Relaxed surfaces of BaBiO3 (C2/m)

Miller indices refer to the conventional cell with roughly a = 10.6 Å, b = 6.1 Å, c = 6.2 Å, beta = 125.4°. A slab's termination, or an adsorbate's site, needn't be the most stable one. Unless it was free, the lattice is the bulk crystal's, which may come from another functional.

A (110) slab (12 Ba, 12 Bi and 36 O atoms), relaxed in r2SCAN+rVV10:
60
Lattice="6.1902 0 0 0.053 10.5939 0 0 0 30.7913" pbc="T T F"
Bi 3.141 1.662 8.018
O 4.994 1.958 8.797
O 2.249 3.147 9.11
O 5.818 5.327 9.235
Ba 3.239 5.672 9.268
O 4.672 8.222 9.423
O 2.655 0.215 9.473
O 1.663 7.919 9.466
Ba 6.232 10.263 9.454
Bi 0.12 3.565 10.116
Bi 3.1 8.887 10.504
Ba 6.218 6.97 11.424
O 1.576 4.704 11.525
O 0.264 1.56 11.667
Ba 3.109 1.872 11.708
O 4.549 4.249 11.737
O 4.446 10.001 11.738
O 3.434 7.114 11.78
O 1.476 9.413 11.846
Bi 3.099 5.281 12.883
Bi 6.165 0.014 12.984
O 2.691 3.508 14.003
O 1.674 6.318 14.038
O 4.783 1.179 14.086
Ba 6.163 3.563 14.058
Ba 3.077 8.792 14.141
O 5.831 8.923 14.122
O 1.569 0.583 14.253
O 4.608 5.824 14.261
Bi 3.079 1.817 15.425
Bi 6.18 7.046 15.366
O 4.651 3.04 16.531
O 1.5 8.281 16.538
Ba 6.182 0.071 16.651
Ba 3.095 5.301 16.733
O 4.476 7.684 16.705
O 3.481 10.534 16.669
O 1.395 2.546 16.754
O 0.378 5.355 16.788
Bi 3.094 8.849 17.807
Bi 6.159 3.582 17.908
O 1.646 10.044 18.945
O 5.825 1.749 19.012
O 4.71 4.614 19.054
Ba 6.15 6.991 19.083
O 2.805 7.303 19.124
O 4.866 9.457 19.054
O 1.492 4.159 19.266
Ba 3.041 1.894 19.367
Bi 6.212 10.57 20.288
Bi 2.949 5.298 20.675
O 1.406 0.944 21.325
O 0.414 8.648 21.319
Ba 3.08 9.194 21.338
O 4.587 0.642 21.368
Ba 6.019 3.191 21.523
O 3.441 3.537 21.556
O 0.82 5.716 21.681
O 4.265 6.905 21.995
Bi 6.118 7.201 22.773

A (110) slab (12 Ba, 12 Bi and 36 O atoms), relaxed in r2SCAN+rVV10:
60
Lattice="6.1902 0 0 0.053 10.5939 0 0 0 30.7913" pbc="T T F"
Bi 6.101 0.011 8.086
O 4.363 0.293 9.168
O 1.077 1.315 9.158
O 3.528 3.349 9.196
Ba 6.179 3.85 9.277
O 4.659 6.41 9.281
O 0.458 9.001 9.275
O 1.512 6.103 9.411
Ba 3.1 8.462 9.405
Bi 3.07 1.751 10.313
Bi 6.214 7.072 10.409
Ba 3.109 5.241 11.413
O 2.685 0.061 11.457
O 1.676 2.892 11.465
O 4.846 8.208 11.579
Ba 6.171 0.015 11.713
O 4.644 2.276 11.679
O 5.863 5.348 11.653
O 1.561 7.74 11.741
Bi 0.036 3.53 12.897
Bi 3.145 8.837 12.974
O 1.632 4.778 13.922
O 4.713 10.071 14.038
Ba 3.148 1.824 14.101
Ba 0.059 7.066 14.081
O 3.56 7.083 14.236
O 0.469 1.691 14.261
O 4.57 4.185 14.355
O 1.479 9.468 14.378
Bi 3.089 5.312 15.349
Bi 6.17 0.011 15.443
O 4.689 1.138 16.437
O 1.643 6.449 16.413
O 2.6 3.632 16.53
O 5.752 8.834 16.555
Ba 6.111 3.499 16.69
Ba 3.062 8.851 16.71
O 4.599 5.846 16.753
O 1.437 0.545 16.87
Bi 6.167 7.08 17.817
Bi 3.033 1.793 17.894
O 4.615 3.047 19.113
Ba 3.088 5.308 19.079
O 1.561 8.177 19.05
O 3.449 10.569 19.138
O 4.466 7.709 19.212
O 1.392 2.431 19.327
O 0.384 5.262 19.334
Ba 6.15 0.082 19.378
Bi 3.098 8.845 20.382
Bi 6.189 3.572 20.478
Ba 6.212 7.455 21.386
O 1.61 9.814 21.38
Ba 3.08 1.473 21.514
O 2.663 6.916 21.516
O 4.653 9.507 21.51
O 5.731 1.974 21.596
O 1.992 4.008 21.633
O 4.896 5.031 21.623
Bi 3.158 5.312 22.705

A (111) slab (12 Ba, 12 Bi and 36 O atoms), relaxed in r2SCAN+rVV10 with the first 20 atoms held:
60
Lattice="6.1216 0 0 0.0399 8.7075 0 0 0 33.9262" pbc="T T F"
O 4.31 8.342 14.048
O 1.7 4.284 14.192
O 5.858 2.197 15.17
Ba 3.039 2.138 15.401
Bi 6.097 4.288 15.426
Bi 6.117 8.642 15.426
Ba 3.034 6.438 15.451
O 0.214 6.38 15.682
O 4.373 4.292 16.661
O 1.762 0.235 16.804
O 1.207 3.955 17.122
O 4.758 8.605 17.265
O 2.795 6.518 18.244
Ba 6.052 2.052 18.525
Bi 3.014 4.255 18.5
Ba 6.097 6.459 18.475
Bi 3.034 8.609 18.5
O 3.233 1.993 18.756
O 1.31 8.613 19.735
O 4.821 4.556 19.878
O 1.537 4.275 8.276
O 3.848 8.628 8.352
Bi 5.725 8.656 9.151
Ba 2.806 2.113 9.303
Ba 2.75 6.534 9.341
O 5.774 2.2 9.456
Bi 6.046 4.291 9.473
O 6.003 6.402 9.57
O 4.1 4.348 10.223
O 1.705 0.145 10.773
O 4.86 8.63 11.136
O 0.978 4.188 11.249
O 2.871 6.535 12.168
Ba 6.076 1.999 12.376
Bi 3.015 4.312 12.374
Ba 6.115 6.565 12.379
Bi 3.054 8.639 12.354
O 3.229 2.026 12.557
O 1.394 8.642 13.68
O 4.806 4.618 13.755
O 1.615 4.255 20.246
O 4.325 8.28 20.171
O 5.862 2.164 21.369
Ba 3.016 6.332 21.547
Ba 3.015 2.191 21.55
Bi 6.077 4.258 21.572
Bi 6.116 8.586 21.552
O 0.138 6.362 21.758
O 1.991 0.002 22.677
O 4.271 4.268 22.791
O 1.265 4.045 23.153
O 5.03 8.55 23.703
O 3.127 6.496 24.356
O 3.317 1.99 24.47
Bi 3.085 8.606 24.453
Ba 0.164 2.077 24.623
Ba 0.259 6.363 24.585
Bi 3.406 4.241 24.775
O 5.283 4.27 25.574
O 1.473 8.622 25.65

A (201) slab (24 Ba, 24 Bi and 72 O atoms), relaxed in r2SCAN+rVV10 with the first 42 atoms held:
120
Lattice="10.667 0 0 -3.5158 11.7325 0 0 0 31.511" pbc="T T F"
Bi 0.079 3.22 13.137
Bi -1.679 9.086 13.137
Ba 7.166 2.147 13.768
Ba 5.408 8.014 13.768
O 6.741 5.217 13.9
O 4.983 11.083 13.9
O 1.799 2.089 14.133
O 0.894 5.111 14.133
O 0.042 7.956 14.133
O -0.864 10.977 14.133
Bi 3.645 1.092 14.446
Bi 1.887 6.958 14.446
O 5.49 0.095 14.759
O 4.637 2.94 14.759
O 3.732 5.961 14.759
O 2.879 8.806 14.759
O 9.457 2.834 14.993
O 7.699 8.7 14.993
Ba 0.123 0.037 15.125
Ba -1.635 5.903 15.125
Bi 5.452 4.83 15.756
Bi 3.694 10.697 15.756
Ba 1.872 3.758 16.386
Ba 0.115 9.624 16.386
O 3.205 0.96 16.518
O 1.447 6.827 16.518
O 8.025 0.855 16.752
O 7.173 3.7 16.752
O 6.267 6.721 16.752
O 5.415 9.566 16.752
Bi 9.018 2.702 17.065
Bi 7.26 8.569 17.065
O 0.196 1.705 17.378
O -0.656 4.55 17.378
O -1.562 7.571 17.378
O -2.414 10.416 17.378
O 4.163 4.444 17.611
O 2.406 10.31 17.611
Ba 5.496 1.647 17.744
Ba 3.738 7.513 17.744
Bi 1.916 0.574 18.374
Bi 0.158 6.44 18.374
Bi 0.022 0.005 8.104
O 6.565 2.157 8.905
Ba 5.279 4.725 8.888
O 4.731 7.817 8.92
Ba 3.407 10.512 8.904
O 0.569 1.709 9.032
O -2.099 10.621 9.048
O -0.156 4.643 9.133
Bi 1.662 3.756 9.174
O -1.16 7.787 9.157
Bi -0.108 9.506 9.19
O 5.756 11.287 9.587
Ba 8.878 2.865 9.943
O 7.478 5.452 9.879
O 2.925 5.56 9.932
O 1.953 8.604 9.934
O 1.256 11.525 9.931
O 3.818 2.78 9.999
Ba 7.152 8.348 9.952
Bi 5.423 1.639 10.524
Bi 3.563 7.428 10.551
Ba -0.041 6.386 10.945
Ba 1.923 0.591 11.183
O 1.337 3.429 11.27
O -0.497 9.644 11.279
O 7.105 0.504 11.468
O 4.355 9.376 11.452
O 6.156 3.433 11.609
O 5.233 6.388 11.564
Bi 5.438 11.215 11.838
Bi 7.162 5.343 11.879
O 9.921 1.308 12.171
O 7.211 10.164 12.169
O 8.981 4.337 12.26
O 8.091 7.199 12.263
O 4.255 1.227 12.401
O 2.408 7.126 12.353
Ba 3.582 4.246 12.452
Ba 1.825 10.164 12.451
O 8.407 2.567 19.11
Ba 7.322 5.363 19.06
Ba 5.565 11.281 19.059
O 1.055 8.328 19.248
O 6.738 8.401 19.158
O 2.741 2.486 19.34
O 1.935 5.363 19.343
O 0.165 11.19 19.251
Bi 1.985 10.184 19.632
Bi 3.708 4.312 19.673
O 6.507 0.362 19.902
O 3.914 9.139 19.947
O 5.558 3.29 20.043
O 4.792 6.151 20.059
O 0.658 0.366 20.241
O -1.024 5.883 20.232
Ba 0.072 3.204 20.328
Ba -1.479 9.141 20.566
Bi 7.24 2.155 20.987
Bi 5.584 8.099 20.96
O 8.844 1.014 21.512
Ba 3.784 0.93 21.568
O 7.89 4.002 21.58
O 7.194 6.922 21.577
Ba 1.994 7.179 21.559
O 6.222 9.967 21.579
O 1.668 10.075 21.632
O 3.39 4.24 21.924
Bi 0.333 0.039 22.337
Bi -1.412 6.021 22.321
O -0.36 7.74 22.354
O -1.365 10.884 22.378
O 1.426 2.086 22.479
O 0.579 4.906 22.463
O 6.097 1.637 22.606
Ba 5.739 5.015 22.607
O 4.416 7.709 22.591
Ba 3.868 10.802 22.624
Bi 1.973 3.79 23.407

A (31-1) slab (12 Ba, 12 Bi and 36 O atoms), relaxed in r2SCAN+rVV10 with the first 20 atoms held:
60
Lattice="6.1484 0 0 -0.0931 8.7071 0 0 0 33.7944" pbc="T T F"
O 1.2 4.363 14.021
O 4.693 8.384 14.121
O 3.328 2.081 15.136
Ba 6.122 2.19 15.355
Bi 3.05 4.34 15.367
Ba -0.022 6.49 15.379
Bi 3.003 8.693 15.367
O 2.771 6.598 15.598
O 1.406 0.296 16.612
O 4.899 4.317 16.712
O 4.25 8.703 17.082
O 1.688 4.017 17.182
O 0.23 6.421 18.197
Ba 3.121 2.123 18.44
Bi -0.002 4.326 18.428
Ba 3.023 6.529 18.415
Bi -0.049 8.68 18.428
O 5.914 2.231 18.658
O 4.456 4.635 19.673
O 1.801 8.656 19.773
O 4.537 8.626 8.242
O 0.736 4.329 8.319
Bi 2.615 4.343 9.118
Ba 5.816 2.205 9.275
Ba 5.834 6.485 9.307
O 2.948 2.096 9.416
Bi 2.915 8.696 9.426
O 2.693 6.598 9.537
O 1.061 0.075 10.18
O 4.767 4.321 10.712
O 1.749 4.237 11.099
O 3.975 8.704 11.205
O 0.093 6.461 12.163
Ba 3.053 2.265 12.332
Bi 6.081 4.359 12.301
Ba 2.944 6.46 12.341
Bi 6.008 8.683 12.332
O 5.998 2.251 12.464
O 4.434 4.583 13.627
O 1.704 8.674 13.673
O 1.298 4.346 20.121
O 4.715 8.436 20.168
O 3.244 2.061 21.33
Ba 0.041 2.048 21.463
Bi 3.141 4.337 21.462
Ba 0.057 6.56 21.453
Bi 3.068 8.66 21.494
O 2.908 6.558 21.631
O 5.175 4.315 22.59
O 1.345 0.075 22.695
O 4.383 8.698 23.082
O 2.033 4.238 23.614
O 0.308 6.422 24.257
O 0.146 2.216 24.378
Bi 0.086 4.323 24.369
Ba 3.427 2.107 24.52
Ba 3.316 6.534 24.487
Bi 0.386 8.676 24.676
O 2.265 8.691 25.475
O 4.613 4.393 25.553

A (510) slab (28 Ba, 28 Bi and 84 O atoms), relaxed in r2SCAN+rVV10 with the first 54 atoms held:
140
Lattice="12.3805 0 0 -3.0686 15.9083 0 0 0 27.5936" pbc="T T F"
O 2.687 10.626 11.631
O 8.878 10.626 11.631
Ba 0.002 10.599 11.726
Ba 6.192 10.599 11.726
O 1.501 2.51 12.035
O 7.691 2.51 12.035
Bi 3.122 4.121 12.133
Bi 9.312 4.121 12.133
O 4.742 5.732 12.231
O 10.932 5.732 12.231
Ba 3.173 13.551 12.54
Ba 9.363 13.551 12.54
O 0.487 13.524 12.635
O 6.677 13.524 12.635
O 1.501 5.546 12.892
O 7.691 5.546 12.892
Bi 0.027 7.068 12.965
Bi 6.217 7.068 12.965
O -1.448 8.59 13.038
O 4.742 8.59 13.038
O 5.756 0.612 13.295
O 11.946 0.612 13.295
Ba 3.071 0.585 13.389
Ba 9.261 0.585 13.389
O 1.501 8.404 13.699
O 7.691 8.404 13.699
Bi 3.122 10.015 13.797
Bi 9.312 10.015 13.797
O -1.448 11.626 13.895
O 4.742 11.626 13.895
Ba 0.051 3.536 14.204
Ba 6.241 3.536 14.204
O 3.556 3.51 14.299
O 9.746 3.51 14.299
O 1.501 11.439 14.556
O 7.691 11.439 14.556
Bi 0.027 12.962 14.629
Bi 6.217 12.962 14.629
O -1.448 14.484 14.702
O 4.742 14.484 14.702
O -0.434 6.505 14.958
O 5.756 6.505 14.958
Ba 3.071 6.478 15.053
Ba 9.261 6.478 15.053
O 1.501 14.297 15.362
O 7.691 14.297 15.362
Bi 0 0 15.461
Bi 6.19 0 15.461
O 1.621 1.611 15.559
O 7.811 1.611 15.559
Ba 0.051 9.43 15.868
Ba 6.241 9.43 15.868
O 3.556 9.403 15.963
O 9.746 9.403 15.963
Bi 9.416 5.209 8.073
O 10.673 3.575 8.211
O 7.623 6.869 8.41
O -0.33 15.011 8.701
O 5.944 14.985 8.693
Ba 3.327 14.752 8.823
Ba 9.462 14.779 8.779
O 4.714 6.789 8.904
Bi -0.11 8.252 8.897
O 10.806 6.452 8.985
Bi 6.192 8.18 9.027
O 6.477 1.494 9.315
O 7.532 9.772 9.275
O 0.412 1.452 9.385
Ba 9.347 1.729 9.368
O 1.523 9.589 9.369
Ba 3.056 1.69 9.48
Bi 3.039 11.025 9.596
Bi 9.216 11.071 9.619
O -1.532 9.476 9.779
O 4.709 9.52 9.759
Ba 0.025 4.528 10.016
O 8.645 4.586 9.974
Ba 6.013 4.797 9.975
O 1.712 12.93 9.994
O 7.939 12.949 10.03
O 2.751 4.435 10.083
O -1.479 12.714 10.417
O 4.728 12.746 10.43
Bi 0.076 14.099 10.5
Bi 6.278 14.109 10.518
O 0.443 7.434 10.796
Ba 3.121 7.593 10.84
O 1.524 15.674 10.824
O 7.777 15.674 10.811
Ba 9.311 7.577 10.888
O 6.677 7.631 11.004
Bi 6.2 1.197 11.338
O -1.508 15.499 11.324
O 4.681 15.501 11.281
Bi 0.021 1.156 11.369
O 4.694 2.679 11.435
O 10.92 2.65 11.468
O 10.772 1.471 16.126
O 4.618 1.442 16.158
Bi 9.291 2.965 16.225
Bi 3.112 2.924 16.256
O 1.562 4.528 16.313
O 7.751 4.531 16.27
O -0.434 12.399 16.589
Ba 9.312 12.453 16.705
O 4.719 4.356 16.77
O 10.847 4.356 16.782
Ba 3.122 12.437 16.754
O 5.8 12.595 16.798
Bi -0.035 5.921 17.076
Bi 6.167 5.93 17.094
O 1.516 7.284 17.163
O 7.723 7.316 17.176
O 3.492 15.595 17.511
O 4.531 7.099 17.6
O 10.685 7.081 17.563
Ba 0.23 15.233 17.619
O -2.402 15.443 17.62
Ba 6.218 15.501 17.578
O 1.535 10.51 17.834
O 7.776 10.554 17.815
Bi 3.205 9.005 17.998
Bi 9.408 8.959 17.975
Ba 6.256 2.431 18.113
Ba -0.035 2.392 18.225
O 8.9 2.669 18.209
O 4.72 10.441 18.225
O 2.835 2.627 18.279
O -1.288 10.258 18.319
Bi 0.051 11.849 18.566
O 7.818 13.577 18.608
Bi 6.353 11.777 18.697
O 1.53 13.24 18.689
Ba 2.916 5.277 18.771
Ba 9.162 5.251 18.815
O 0.299 5.044 18.901
O 6.573 5.018 18.892
O -1.38 13.16 19.184
O 11.019 0.546 19.382
Bi 9.208 14.82 19.52
